Relaxed structures from a DFT study of N on O's site in a stack of amorphous ZrO2 between TiN(001) electrodes with 5.2 more O per nm²

They can include metastable forms and reference structures, such as a clean host or a free molecule. Learned potentials proposed many of the starting structures, and made any amorphous part.

A periodic cell (N66O115Ti65Zr52), relaxed in r2SCAN:
298
Lattice="10.79 0 0 0 10.79 0 -0.3467 -0.4592 28.3002" pbc="T T T"
Ti 5.849 1.716 -0.002
Ti 3.333 3.38 0.021
Ti 6.687 8.304 0.035
N 10.402 0.441 0.085
N 7.933 2.094 0.112
N 1.287 2.964 0.138
N 2.937 5.492 0.116
Ti 5.051 5.879 0.053
N 0.448 7.18 0.096
Ti 2.496 7.555 0.071
N 8.767 8.748 0.138
Ti 4.183 9.963 0.146
N 6.257 10.396 0.107
N 3.764 1.291 0.203
N 5.461 3.768 0.161
N 9.611 4.575 0.157
N 7.108 6.252 0.154
N 4.587 7.922 0.237
N 2.128 9.562 0.247
N 8.351 0.037 2.155
Ti 10.428 0.431 2.167
N 1.692 0.871 2.188
Ti 3.74 1.301 2.23
N 5.856 1.696 2.162
Ti 7.96 2.114 2.198
N 10.007 2.518 2.151
Ti 1.261 2.915 2.212
N 3.355 3.371 2.158
Ti 5.469 3.771 2.23
N 7.524 4.18 2.184
Ti 9.594 4.598 2.195
N 0.868 5.032 2.157
Ti 2.922 5.43 2.232
N 5.024 5.845 2.191
Ti 7.129 6.251 2.242
N 9.179 6.679 2.168
Ti 0.426 7.131 2.201
N 2.516 7.513 2.182
N 6.693 8.336 2.182
Ti 8.796 8.771 2.191
N 0.038 9.18 2.226
N 4.19 10.001 2.224
Ti 6.293 10.418 2.233
Ti 4.606 7.912 2.259
Ti 2.065 9.612 2.26
Ti 8.345 0.038 4.319
N 10.419 0.455 4.303
N 3.774 1.284 4.344
Ti 5.859 1.696 4.303
N 7.93 2.11 4.304
Ti 10.003 2.522 4.312
N 1.285 2.946 4.327
Ti 3.358 3.365 4.32
N 5.439 3.773 4.326
Ti 7.521 4.179 4.339
N 9.589 4.602 4.315
Ti 0.868 5.026 4.324
N 2.941 5.435 4.332
Ti 5.021 5.852 4.316
N 7.103 6.261 4.341
Ti 9.179 6.679 4.304
N 0.451 7.097 4.33
Ti 2.516 7.511 4.338
Ti 6.694 8.34 4.292
N 8.757 8.75 4.314
Ti 4.197 9.998 4.303
N 6.271 10.412 4.325
Ti 1.694 0.866 4.374
N 4.609 7.924 4.356
Ti 0.035 9.171 4.374
N 2.115 9.587 4.366
N 8.335 0.039 6.439
Ti 10.42 0.468 6.423
Ti 7.929 2.112 6.398
Ti 1.282 2.949 6.428
Ti 5.424 3.772 6.415
Ti 9.594 4.607 6.443
Ti 2.942 5.45 6.432
Ti 7.119 6.265 6.441
Ti 8.715 8.729 6.426
Ti 6.228 10.401 6.433
N 1.709 0.868 6.494
Ti 3.794 1.264 6.461
N 5.855 1.704 6.456
N 10.003 2.526 6.452
N 3.357 3.361 6.486
N 7.51 4.18 6.47
N 0.872 5.017 6.482
N 5.025 5.844 6.473
N 9.16 6.677 6.46
Ti 0.401 7.071 6.45
N 2.526 7.51 6.495
Ti 4.652 7.936 6.466
N 6.684 8.332 6.468
N 0.042 9.164 6.48
Ti 2.173 9.585 6.461
N 4.197 9.992 6.464
N 10.387 0.468 8.444
N 6.255 10.445 8.448
N 3.812 1.287 8.505
N 7.939 2.102 8.495
N 5.418 3.781 8.496
N 9.59 4.572 8.454
N 2.955 5.446 8.524
N 7.107 6.213 8.531
N 0.398 7.077 8.542
N 4.615 7.893 8.459
N 8.751 8.785 8.452
Ti 8.327 0.075 8.637
Ti 1.702 0.862 8.649
N 1.27 2.934 8.596
Ti 7.54 4.128 8.646
Ti -0.032 9.154 8.605
N 2.161 9.593 8.641
Ti 3.39 3.375 8.724
Ti 0.837 5.044 8.748
Ti 2.557 7.495 8.691
Ti 5.811 1.746 8.779
Ti 9.994 2.514 8.798
Ti 5.016 5.825 8.766
Ti 9.065 6.705 9.037
Ti 6.736 8.326 9.046
Ti 4.414 9.929 9.096
O 5.639 9.024 10.432
O 8.127 0.086 10.466
O 1.493 0.855 10.499
O 7.601 3.92 10.515
O 7.832 7.695 10.472
O -0.008 9.275 10.459
O 5.926 1.919 10.603
O 3.287 3.26 10.596
O 0.929 4.87 10.582
O 5.159 5.938 10.614
O 2.656 7.687 10.556
O 9.982 2.528 10.653
O 9.28 5.881 10.682
O 3.841 10.51 10.851
Zr 1.974 9.642 11.112
Zr 1.345 2.856 11.312
Zr 7.965 1.984 11.55
Zr 7.266 5.69 11.556
Zr 9.109 9.432 11.828
Zr 3.827 6.701 12.118
Zr 10.572 5.707 12.248
Zr 4.626 2.752 12.262
Zr 5.381 9.936 12.305
O 9.267 0.544 12.498
O 10.096 7.705 12.458
O 7.256 9.098 12.516
O 6.177 4.096 12.641
O 2.559 1.931 12.718
O 3.764 8.65 12.736
O 6.069 1.02 12.882
O 3.668 4.702 12.935
O 1.76 6.679 12.854
O 1.04 9.942 12.865
O 0.844 4.046 12.979
O 6.104 6.698 12.995
O 8.656 5.269 13.085
O 8.358 2.57 13.494
O 3.936 0.016 14.01
O 9.217 9.32 14.139
Zr 1.962 0.56 14.176
Zr 0.349 8.218 14.173
O 4.667 2.773 14.275
Zr 2.067 5.217 14.333
O 3.928 6.631 14.28
Zr 5.371 5.025 14.42
Zr 7.341 8.097 14.395
O 5.762 9.264 14.421
Zr 9.161 0.86 14.495
O 0.263 1.587 14.513
O 0.076 6.102 14.473
Zr 8.386 4.158 14.922
Zr 3.822 8.702 14.973
Zr 5.409 1.021 15.083
O 1.911 9.33 15.09
O 7.124 6.176 15.284
O 7.389 0.675 15.666
O 6.626 3.74 15.712
O 9.222 2.552 15.984
O 1.026 4.157 15.989
O 2.103 6.599 15.96
O 10.489 8.012 16.064
O 2.125 1.14 16.187
O 4.323 4.87 16.265
O 10.004 0.083 16.447
O 9.151 5.266 16.512
O 7.328 8.421 16.5
O 4.464 10.266 16.509
Zr 0.469 2.329 16.608
O 4.624 7.691 16.584
O 4.719 1.99 16.72
Zr 0.214 6.064 16.733
Zr 7.888 6.657 17.407
Zr 3.425 6.263 17.526
Zr 8.332 0.933 17.562
Zr 5.491 3.619 17.632
Zr -0.181 9.32 17.645
Zr 5.604 9.053 17.835
Zr 3.306 0.905 17.937
O 9.833 7.248 18.227
O 1.772 8.661 18.228
O 7.327 2.643 18.329
O 6.695 -0.019 18.352
O 10.019 1.914 18.392
O 1.749 2.552 18.366
O 1.491 5.987 18.407
O 6.68 5.374 18.491
N 1.628 10.139 18.649
O 4.042 4.729 18.787
O 9.167 10.041 18.792
O 4.366 7.526 19.042
O 7.076 7.918 19.01
O 4.577 2.251 19.098
O 4.345 10.248 19.119
O 9.732 4.851 19.182
Zr 8.304 3.669 19.869
Zr 0.423 1.445 19.987
Zr 2.936 3.463 20.007
Zr 0.077 6.375 19.967
Zr 2.992 8.906 20.001
O 2.551 1.18 20.112
Zr 5.952 0.87 20.173
Zr 5.943 6.542 20.353
Zr 8.153 9.219 20.509
O 7.966 0.538 20.741
O 9.96 8.096 20.731
O 6.549 2.709 20.887
O 6.151 9.655 20.924
O 9.604 2.601 21.042
O 1.609 7.663 20.964
O 1.888 5.108 21.109
O 7.428 5.052 21.154
O 1.3 2.713 21.354
O 0.101 0.152 21.499
O 4.79 5.34 21.53
O 7.248 7.497 21.576
O 4.316 7.814 21.559
O 3.84 2.99 21.691
O 10.089 5.522 21.704
O 2.822 9.901 21.784
O 4.866 0.71 21.944
Zr 2.87 1.174 22.156
Zr 2.994 6.355 22.347
Zr 0.439 8.902 22.305
Zr 8.989 1.062 22.46
Zr 5.755 3.658 22.467
O 8.918 9.652 22.465
Zr 0.397 4.102 22.598
Zr 5.013 9.528 22.631
Zr 8.32 6.19 22.744
O 7.665 2.434 23.373
O 2.004 7.854 23.491
O 10.318 2.495 23.636
O 10.041 7.611 23.577
O 6.797 5.058 23.753
O 2.096 1.964 23.898
O 1.497 5.223 23.873
O 1.047 10.164 23.93
O 3.987 5.72 24.05
O 6.623 9.957 23.953
O 4.879 2.822 24.072
O 9.559 4.94 24.103
O 3.853 -0.169 24.277
O 7.536 7.405 24.25
O 9.388 0.302 24.396
O 4.707 8.246 24.373
Zr 8.606 9.172 24.512
Zr 0.434 1.093 24.944
Zr 8.561 3.328 24.894
Zr 5.738 6.528 24.924
Zr 2.405 9.078 25.058
Zr 3.784 1.774 25.243
Zr -0.246 6.431 25.357
Zr 2.749 5.204 25.655
Zr 5.662 9.806 25.764
O 9.939 8.295 26.029
O 1.961 7.136 26.193
O 1.969 1.155 26.308
O 9.786 2.208 26.269
O 7.222 3.641 26.346
O 7.751 10.091 26.326
O 5.338 1.002 26.405
O 3.178 3.369 26.402
O 0.704 4.785 26.355
O 8.933 5.934 26.429
O 4.654 5.635 26.464
O 6.196 7.89 26.477
O 0.835 9.942 26.486
O 3.759 9.446 26.578
Ti -0.245 8.827 27.777
Ti 1.425 0.348 27.954
Ti 9.678 2.09 28.146
Ti 7.158 3.707 28.123
Ti 7.977 10.332 28.134
Ti 0.524 4.554 28.2
Ti 8.819 6.23 28.204

A periodic cell (N66O115Ti65Zr52), relaxed in r2SCAN:
298
Lattice="10.79 0 0 0 10.79 0 -0.3467 -0.4592 28.3002" pbc="T T T"
Ti 5.04 5.846 0.015
Ti 2.504 7.523 0.023
Ti 6.697 8.272 0.022
N 10.4 0.415 0.097
N 7.936 2.07 0.113
N 1.291 2.943 0.142
N 5.453 3.743 0.149
N 2.934 5.451 0.116
N 7.111 6.231 0.141
N 0.458 7.148 0.104
N 8.77 8.719 0.132
N 6.263 10.376 0.114
N 3.775 1.261 0.222
N 9.615 4.559 0.151
N 4.589 7.887 0.242
Ti 4.194 9.931 0.16
N 2.138 9.521 0.255
N 10.011 2.494 2.148
N 3.356 3.343 2.149
N 8.353 0.01 2.159
Ti 10.43 0.403 2.161
N 1.695 0.843 2.183
Ti 3.745 1.281 2.233
N 5.859 1.67 2.166
Ti 7.958 2.092 2.194
Ti 1.272 2.895 2.205
Ti 5.456 3.748 2.22
N 7.525 4.155 2.177
Ti 9.601 4.58 2.186
N 0.87 5.006 2.156
Ti 2.921 5.397 2.225
N 5.025 5.815 2.179
Ti 7.133 6.222 2.23
N 9.183 6.654 2.165
Ti 0.434 7.102 2.191
N 2.521 7.481 2.183
N 6.697 8.309 2.182
Ti 8.803 8.74 2.18
N 0.042 9.152 2.227
N 4.196 9.971 2.234
Ti 6.301 10.393 2.234
Ti 4.606 7.871 2.257
Ti 2.067 9.577 2.257
Ti 8.35 0.011 4.314
N 10.422 0.428 4.305
N 3.776 1.258 4.341
Ti 5.863 1.669 4.3
N 7.933 2.083 4.3
Ti 10.005 2.496 4.303
N 1.287 2.92 4.322
Ti 3.359 3.338 4.324
N 5.44 3.746 4.313
Ti 7.525 4.153 4.323
N 9.591 4.577 4.308
Ti 0.868 5.001 4.32
N 2.942 5.408 4.321
Ti 5.022 5.824 4.309
N 7.105 6.234 4.328
Ti 9.182 6.655 4.303
N 0.453 7.072 4.327
Ti 2.518 7.484 4.338
N 4.612 7.896 4.349
Ti 6.697 8.314 4.29
N 8.759 8.725 4.315
Ti 4.2 9.97 4.306
N 6.275 10.385 4.325
Ti 1.695 0.84 4.364
Ti 0.036 9.144 4.369
N 2.117 9.56 4.365
N 8.339 0.013 6.438
Ti 10.419 0.441 6.433
N 5.857 1.676 6.447
Ti 7.936 2.079 6.395
N 10.005 2.499 6.437
Ti 1.28 2.919 6.421
Ti 5.427 3.742 6.4
Ti 9.597 4.577 6.437
Ti 2.939 5.423 6.419
N 5.024 5.816 6.448
Ti 7.122 6.239 6.433
Ti 8.718 8.71 6.438
Ti 6.236 10.376 6.439
N 1.709 0.842 6.489
Ti 3.794 1.238 6.453
N 3.356 3.334 6.473
N 7.513 4.15 6.451
N 0.872 4.994 6.473
N 9.163 6.653 6.452
Ti 0.404 7.053 6.45
N 2.528 7.487 6.485
Ti 4.654 7.912 6.461
N 6.688 8.306 6.464
N 0.045 9.142 6.481
Ti 2.173 9.562 6.459
N 4.201 9.967 6.457
N 9.592 4.546 8.444
N 4.619 7.865 8.449
N 10.388 0.445 8.451
N 3.81 1.265 8.5
N 7.941 2.075 8.474
N 5.42 3.75 8.468
N 2.949 5.423 8.499
N 7.105 6.165 8.489
N 0.404 7.058 8.533
N 8.755 8.766 8.464
N 6.259 10.427 8.456
N 1.271 2.913 8.585
Ti 7.543 4.095 8.649
Ti -0.024 9.133 8.64
N 2.169 9.572 8.631
Ti 8.322 0.059 8.692
Ti 1.713 0.835 8.682
Ti 3.379 3.347 8.717
Ti 0.845 5.031 8.75
Ti 5.015 5.78 8.745
Ti 2.568 7.477 8.697
Ti 5.807 1.728 8.782
Ti 10.002 2.498 8.84
Ti 9.056 6.672 9.035
Ti 6.715 8.289 9.05
Ti 4.411 9.917 9.113
O 7.765 7.601 10.432
O 5.636 8.989 10.433
O 8.135 0.094 10.495
O 1.518 0.836 10.502
O 7.627 3.891 10.489
O 5.117 5.845 10.543
O 2.666 7.661 10.536
O 0.015 9.259 10.467
O 5.877 1.934 10.586
O 3.283 3.264 10.568
O 0.958 4.881 10.572
O 10.036 2.532 10.654
O 9.33 5.897 10.659
O 3.87 10.504 10.842
Zr 2.024 9.609 11.163
Zr 1.337 2.88 11.316
Zr 7.279 5.665 11.563
Zr 7.849 2.001 11.69
Zr 9.174 9.5 11.909
Zr 3.882 6.681 12.114
Zr 4.606 2.769 12.255
Zr 10.606 5.739 12.261
Zr 5.437 9.898 12.338
O 10.106 7.724 12.478
O 7.325 9.062 12.517
O 9.236 0.612 12.559
O 6.206 4.048 12.581
O 2.574 1.964 12.69
O 3.733 8.662 12.696
O 6.173 1.015 12.835
O 5.974 6.707 12.785
O 3.669 4.689 12.918
O 1.779 6.703 12.877
O 1.039 9.943 12.85
O 0.857 4.053 12.98
O 8.702 5.245 13.026
O 8.322 2.623 13.567
O 4.029 0.016 13.911
Zr 2.052 0.649 14.202
Zr 0.416 8.26 14.17
O 9.251 9.339 14.154
O 4.717 2.81 14.272
O 3.953 6.635 14.272
Zr 5.35 5.007 14.433
Zr 2.085 5.23 14.377
Zr 7.421 8.052 14.449
O 5.803 9.168 14.4
O 0.085 6.132 14.477
Zr 9.087 0.883 14.587
O 0.252 1.433 14.66
O 7.101 6.079 14.935
Zr 3.846 8.717 14.949
Zr 8.378 4.232 14.953
Zr 5.381 1.071 15.145
O 1.968 9.454 15.11
O 7.303 0.793 15.725
O 6.629 3.82 15.812
O 2.482 1.577 15.916
O 2.12 6.708 15.943
O 9.252 2.614 16.013
O 1.064 4.227 16.008
O -0.156 8.125 16.064
O 4.267 4.934 16.25
O 4.527 10.292 16.442
O 9.655 0.023 16.459
O 9.136 5.427 16.487
O 7.357 8.21 16.538
Zr 0.54 2.3 16.634
O 4.597 7.738 16.584
Zr 0.242 6.155 16.704
O 4.836 2.014 16.83
Zr 3.384 6.378 17.556
Zr 0.079 9.513 17.599
Zr 8.377 1.067 17.652
Zr 5.452 3.713 17.66
N 1.125 0.473 17.757
Zr 8.067 6.603 17.801
Zr 5.672 9.054 17.791
Zr 3.243 0.991 17.898
O 9.965 7.418 18.25
O 1.425 5.921 18.413
O 6.944 -0.142 18.49
O 9.905 2.29 18.481
O 1.894 2.715 18.495
O 7.175 2.66 18.473
O 1.808 8.688 18.53
O 6.59 5.422 18.593
O 4.02 4.846 18.744
O 4.454 10.3 19.006
O 4.443 7.637 19.052
O 7.141 7.992 19.124
O 9.649 10.385 19.05
O 4.435 2.28 19.211
O 9.22 5.289 19.22
Zr 0.415 1.199 19.647
O 2.388 0.424 19.963
Zr 2.905 3.689 20.008
Zr 8.171 3.736 19.971
Zr 0.067 6.557 19.972
Zr 3.04 9.077 20.026
Zr 5.924 0.942 20.162
Zr 5.894 6.696 20.429
Zr 8.208 9.407 20.489
O 8.016 0.748 20.756
O 10.008 8.255 20.754
O 6.438 2.764 21.002
O 1.647 7.669 21.042
O 6.222 9.793 21.003
O 1.275 2.598 21.095
O 1.738 5.122 21.108
O 7.219 5.121 21.243
O 9.483 2.953 21.303
O 4.545 5.35 21.372
O 0.228 0.255 21.613
O 7.279 7.603 21.617
O 4.362 7.857 21.6
O 3.672 2.969 21.716
O 10.037 5.632 21.654
O 4.655 0.671 21.823
Zr 2.619 1.127 21.979
O 2.724 9.795 22.016
Zr 2.871 6.374 22.341
Zr 0.501 8.98 22.325
Zr 5.55 3.813 22.433
Zr 0.284 4.051 22.386
Zr 9.06 1.161 22.5
O 8.889 9.774 22.451
Zr 8.257 6.226 22.745
Zr 5.01 9.588 22.652
O 7.736 2.376 23.529
O 9.982 7.667 23.551
O 1.908 7.757 23.607
O 10.41 2.524 23.709
O 6.7 5.114 23.746
O 1.45 5.174 23.816
O 2.131 1.819 23.857
O 9.524 4.966 24.041
O 3.976 5.698 23.991
O 6.616 9.943 23.978
O 1.06 10.108 24.043
O 4.891 2.888 24.082
O 7.523 7.41 24.308
O 3.966 -0.205 24.389
O 9.446 0.293 24.431
O 4.648 8.235 24.398
Zr 8.603 9.196 24.467
Zr 8.634 3.337 24.936
Zr 5.708 6.535 24.919
Zr 0.471 1.069 24.976
Zr 2.472 9.039 25.048
Zr 3.802 1.759 25.153
Zr -0.23 6.434 25.232
Zr 2.723 5.17 25.572
Zr 5.65 9.809 25.781
O 9.979 8.27 26.021
O 2.008 7.092 26.234
O 9.817 2.179 26.312
O 0.694 4.775 26.326
O 7.76 10.082 26.334
O 5.331 1.012 26.42
O 2.018 1.157 26.353
O 3.17 3.358 26.364
O 7.233 3.642 26.36
O 4.627 5.608 26.446
O 8.983 5.908 26.399
O 6.178 7.882 26.495
O 0.846 9.95 26.532
O 3.764 9.406 26.625
Ti -0.237 8.804 27.751
Ti 1.44 0.327 27.97
Ti 7.159 3.687 28.116
Ti 7.977 10.314 28.123
Ti 9.681 2.064 28.16
Ti 2.978 2.882 28.239
Ti 0.53 4.54 28.157
Ti 8.835 6.199 28.156
Ti 5.497 1.239 28.283

A periodic cell (N66O115Ti65Zr52), relaxed in r2SCAN:
298
Lattice="10.79 0 0 0 10.79 0 -0.3467 -0.4592 28.3002" pbc="T T T"
Ti 5.039 5.851 0.021
Ti 2.5 7.529 0.009
Ti 6.7 8.275 0.043
N 10.405 0.417 0.082
N 7.935 2.068 0.112
N 1.287 2.943 0.132
N 2.931 5.463 0.118
N 7.11 6.233 0.146
N 0.456 7.147 0.098
N 8.772 8.719 0.135
Ti 4.19 9.937 0.134
N 6.266 10.378 0.109
N 3.771 1.268 0.209
N 5.452 3.743 0.154
N 9.613 4.561 0.154
N 4.584 7.898 0.231
N 2.137 9.53 0.237
N 10.009 2.493 2.147
N 3.353 3.345 2.147
N 8.355 0.009 2.153
Ti 10.432 0.405 2.157
N 1.694 0.844 2.18
Ti 3.743 1.277 2.224
N 5.858 1.67 2.159
Ti 7.96 2.09 2.191
Ti 1.267 2.893 2.2
Ti 5.456 3.745 2.22
N 7.524 4.155 2.178
Ti 9.602 4.58 2.185
N 0.869 5.006 2.155
Ti 2.916 5.405 2.222
N 5.023 5.819 2.179
Ti 7.133 6.223 2.232
N 9.183 6.653 2.167
Ti 0.434 7.101 2.188
N 2.518 7.485 2.176
N 6.696 8.31 2.182
Ti 8.806 8.739 2.18
N 0.043 9.152 2.222
Ti 2.068 9.578 2.249
N 4.194 9.974 2.219
Ti 6.298 10.396 2.228
Ti 4.6 7.88 2.251
Ti 8.351 0.009 4.31
N 10.422 0.426 4.301
N 3.775 1.256 4.336
Ti 5.861 1.667 4.296
N 7.932 2.082 4.297
Ti 10.005 2.494 4.303
N 1.286 2.918 4.319
Ti 3.357 3.336 4.316
N 5.439 3.745 4.313
Ti 7.524 4.152 4.321
N 9.591 4.575 4.307
Ti 0.867 4.998 4.318
N 2.941 5.407 4.319
Ti 5.021 5.823 4.307
N 7.104 6.232 4.328
Ti 9.182 6.653 4.304
N 0.453 7.071 4.324
Ti 2.517 7.484 4.335
N 4.611 7.896 4.345
Ti 6.696 8.312 4.285
N 8.76 8.723 4.314
Ti 4.198 9.971 4.3
N 6.274 10.384 4.321
Ti 1.694 0.838 4.36
Ti 0.037 9.143 4.366
N 2.117 9.559 4.359
N 8.338 0.009 6.436
Ti 10.418 0.437 6.43
N 5.855 1.673 6.443
Ti 7.934 2.075 6.393
N 10.005 2.495 6.434
Ti 1.281 2.916 6.42
Ti 5.425 3.737 6.399
N 7.512 4.146 6.45
Ti 9.596 4.573 6.437
Ti 2.938 5.418 6.418
N 5.023 5.813 6.446
Ti 7.121 6.235 6.431
Ti 0.404 7.048 6.449
Ti 8.718 8.707 6.436
Ti 6.235 10.373 6.435
N 1.709 0.837 6.487
Ti 3.794 1.235 6.452
N 3.355 3.33 6.471
N 0.872 4.989 6.47
N 9.162 6.649 6.452
N 2.528 7.483 6.483
Ti 4.653 7.91 6.46
N 6.687 8.303 6.46
N 0.045 9.138 6.48
Ti 2.173 9.558 6.455
N 4.2 9.964 6.452
N 9.591 4.539 8.443
N 4.62 7.861 8.448
N 10.388 0.439 8.45
N 3.809 1.26 8.499
N 7.939 2.068 8.471
N 5.418 3.742 8.469
N 2.947 5.416 8.498
N 7.103 6.159 8.489
N 0.405 7.053 8.532
N 8.757 8.76 8.461
N 6.258 10.422 8.453
N 1.271 2.904 8.58
Ti -0.025 9.128 8.64
N 2.17 9.565 8.632
Ti 8.321 0.054 8.691
Ti 1.712 0.829 8.68
Ti 3.376 3.339 8.728
Ti 7.542 4.088 8.651
Ti 5.014 5.773 8.744
Ti 2.567 7.471 8.697
Ti 5.807 1.722 8.787
Ti 10.001 2.491 8.842
Ti 0.846 5.022 8.751
Ti 9.056 6.664 9.031
Ti 6.721 8.28 9.05
Ti 4.416 9.909 9.113
O 7.764 7.599 10.43
O 5.64 8.983 10.435
O 8.13 0.081 10.493
O 1.519 0.822 10.502
O 7.62 3.873 10.487
O 5.109 5.825 10.541
O 2.675 7.657 10.536
O 0.022 9.249 10.472
O 5.875 1.914 10.592
O 3.275 3.247 10.577
O 0.95 4.866 10.565
O 10.035 2.52 10.654
O 9.314 5.885 10.654
O 3.872 10.496 10.845
Zr 2.031 9.599 11.158
Zr 1.334 2.854 11.334
Zr 7.263 5.643 11.57
Zr 7.846 1.986 11.702
Zr 9.167 9.488 11.905
Zr 3.892 6.673 12.123
Zr 10.592 5.728 12.25
Zr 4.601 2.732 12.268
Zr 5.444 9.869 12.339
O 9.247 0.6 12.548
O 10.086 7.718 12.481
O 7.336 9.043 12.531
O 6.21 4.016 12.592
O 2.58 1.928 12.708
O 3.739 8.66 12.701
O 6.177 0.984 12.841
O 5.964 6.705 12.764
O 3.677 4.665 12.931
O 1.775 6.69 12.863
O 1.051 9.947 12.866
O 0.85 4.049 12.956
O 8.694 5.211 13.016
O 8.323 2.577 13.585
O 4.03 0.02 13.982
Zr 2.025 0.569 14.202
Zr 0.409 8.228 14.175
O 9.277 9.36 14.18
O 4.712 2.746 14.275
Zr 2.073 5.215 14.342
O 3.949 6.623 14.279
O 5.815 9.154 14.396
O 0.304 1.583 14.497
Zr 5.326 4.962 14.463
O 0.054 6.12 14.45
Zr 7.433 8.038 14.479
Zr 9.2 0.872 14.576
Zr 8.363 4.21 14.941
O 7.084 6.057 14.928
Zr 3.874 8.684 14.979
O 1.982 9.362 15.095
Zr 5.467 1.016 15.152
O 7.436 0.66 15.743
O 6.624 3.761 15.789
O 0.996 4.158 15.888
O 2.091 6.572 15.944
O 9.238 2.594 16.017
O 2.203 1.19 16.147
O -0.175 8.099 16.059
O 4.269 4.88 16.259
O 10.091 0.168 16.507
O 9.107 5.391 16.49
O 7.33 8.194 16.548
O 4.603 10.245 16.459
Zr 0.502 2.364 16.595
O 4.55 7.69 16.625
O 4.769 1.987 16.749
Zr 0.211 6.121 16.701
Zr 3.271 6.386 17.646
Zr 8.415 1.006 17.653
Zr 5.415 3.718 17.653
Zr 0.051 9.358 17.693
Zr 8.032 6.536 17.844
Zr 5.666 9.022 17.815
Zr 3.292 0.998 17.962
O 9.962 7.38 18.239
O 1.812 2.58 18.301
O 1.868 7.963 18.279
O 6.82 -0.092 18.427
O 10.047 2.112 18.445
O 7.274 2.624 18.446
O 1.206 5.524 18.399
O 6.532 5.365 18.604
N 1.516 10.477 18.664
O 3.898 4.808 18.774
O 9.408 10.232 18.874
O 4.585 2.362 19.109
O 4.441 7.626 19.083
O 7.151 7.961 19.128
O 4.345 10.292 19.069
O 9.132 5.309 19.238
Zr 0.537 1.214 19.772
Zr 2.824 9.02 19.756
Zr 0.115 6.475 19.939
Zr 2.856 3.514 20.026
Zr 8.104 3.747 20.004
Zr 5.942 0.936 20.143
O 2.672 1.311 20.11
Zr 5.848 6.745 20.488
Zr 8.225 9.378 20.488
O 8.001 0.724 20.722
O 10.061 8.288 20.684
O 6.225 9.77 20.942
O 6.432 2.764 21
O 1.645 7.623 20.981
O 1.788 5.109 21.129
O 1.18 2.693 21.23
O 9.419 2.983 21.308
O 7.206 5.139 21.295
O 4.611 5.413 21.463
O 0.061 0.321 21.558
O 10.04 5.663 21.636
O 2.434 9.932 21.596
O 7.271 7.63 21.652
O 4.348 7.898 21.654
O 3.731 3.047 21.774
O 4.715 0.659 21.858
Zr 2.743 1.173 22.13
Zr 0.523 9.041 22.23
Zr 2.897 6.406 22.33
Zr 0.277 4.107 22.434
O 8.895 9.759 22.444
Zr 9.01 1.183 22.483
Zr 5.59 3.819 22.468
Zr 5.106 9.576 22.636
Zr 8.274 6.247 22.754
O 7.667 2.417 23.512
O 2.002 7.924 23.521
O 10.03 7.683 23.553
O 10.336 2.568 23.709
O 6.76 5.102 23.825
O 1.426 5.308 23.846
O 2.109 2.029 23.917
O 1.104 10.262 23.936
O 9.53 4.998 24.036
O 3.978 5.752 24.022
O 6.653 10.002 23.965
O 4.894 2.904 24.126
O 3.839 -0.154 24.216
O 7.538 7.444 24.309
O 9.441 0.319 24.411
O 4.738 8.296 24.412
Zr 8.656 9.2 24.457
Zr 8.557 3.398 24.911
Zr 5.725 6.55 24.936
Zr 0.442 1.155 24.952
Zr 2.424 9.142 25.041
Zr 3.796 1.783 25.192
Zr -0.211 6.438 25.227
Zr 2.731 5.189 25.581
Zr 5.7 9.789 25.774
O 9.971 8.264 26.025
O 1.992 7.105 26.212
O 2.004 1.139 26.326
O 9.773 2.219 26.299
O 0.701 4.767 26.327
O 7.778 10.069 26.333
O 5.338 0.989 26.403
O 3.17 3.365 26.394
O 7.198 3.641 26.379
O 8.979 5.893 26.393
O 4.631 5.618 26.456
O 6.193 7.878 26.51
O 0.841 9.934 26.491
O 3.779 9.469 26.581
Ti -0.239 8.797 27.746
Ti 1.432 0.326 27.944
Ti 9.674 2.072 28.137
Ti 7.15 3.689 28.133
Ti 8.833 6.195 28.143
Ti 7.986 10.313 28.127
Ti 0.529 4.542 28.15
Ti 5.5 1.235 28.273
Ti 2.982 2.89 28.264
